Relaxed surfaces of AlHf3B8 (P6/mmm)

Miller indices refer to the conventional cell with roughly a = 3.1 Å, c = 13.7 Å. A slab's termination, or an adsorbate's site, needn't be the most stable one. Unless it was free, the lattice is the bulk crystal's, which may come from another functional.

A (0001) slab (2 Al, 16 B and 6 Hf atoms), relaxed in r2SCAN:
24
Lattice="3.0929 0 0 0 5.3571 0 0 0 28.8532" pbc="T T F"
Al 0 0 7.737
B 0 1.779 9.15
B 0 3.578 9.15
B 1.546 0.895 9.213
B 1.546 4.462 9.213
Hf 0 0 10.945
Hf 1.546 2.679 10.877
B 1.546 0.897 12.673
B 0 1.788 12.669
B 0 3.569 12.669
B 1.546 4.46 12.673
Hf 0 0 14.429
Hf 1.546 2.679 14.424
B 1.546 0.891 16.184
B 0 1.782 16.18
B 0 3.575 16.18
B 1.546 4.467 16.184
Hf 1.546 2.679 17.908
Hf 0 0 17.977
B 0 1.784 19.64
B 0 3.573 19.64
B 1.546 0.9 19.704
B 1.546 4.457 19.704
Al 1.546 2.679 21.116

A (0001) slab (1 Al, 8 B and 3 Hf atoms), relaxed in r2SCAN with the first 6 atoms held:
12
Lattice="3.0929 0 0 -1.5464 2.6785 0 0 0 27.2398" pbc="T T F"
Hf 0 0 10.942
B 1.546 0.893 12.676
B 0 1.786 12.676
Hf 0 0 14.427
B 1.546 0.893 16.177
B 0 1.786 16.177
Al 0 0 7.485
B 1.546 0.893 9.14
B 0 1.786 9.14
Hf 0 0 17.971
B 1.546 0.893 19.6
B 0 1.786 19.6
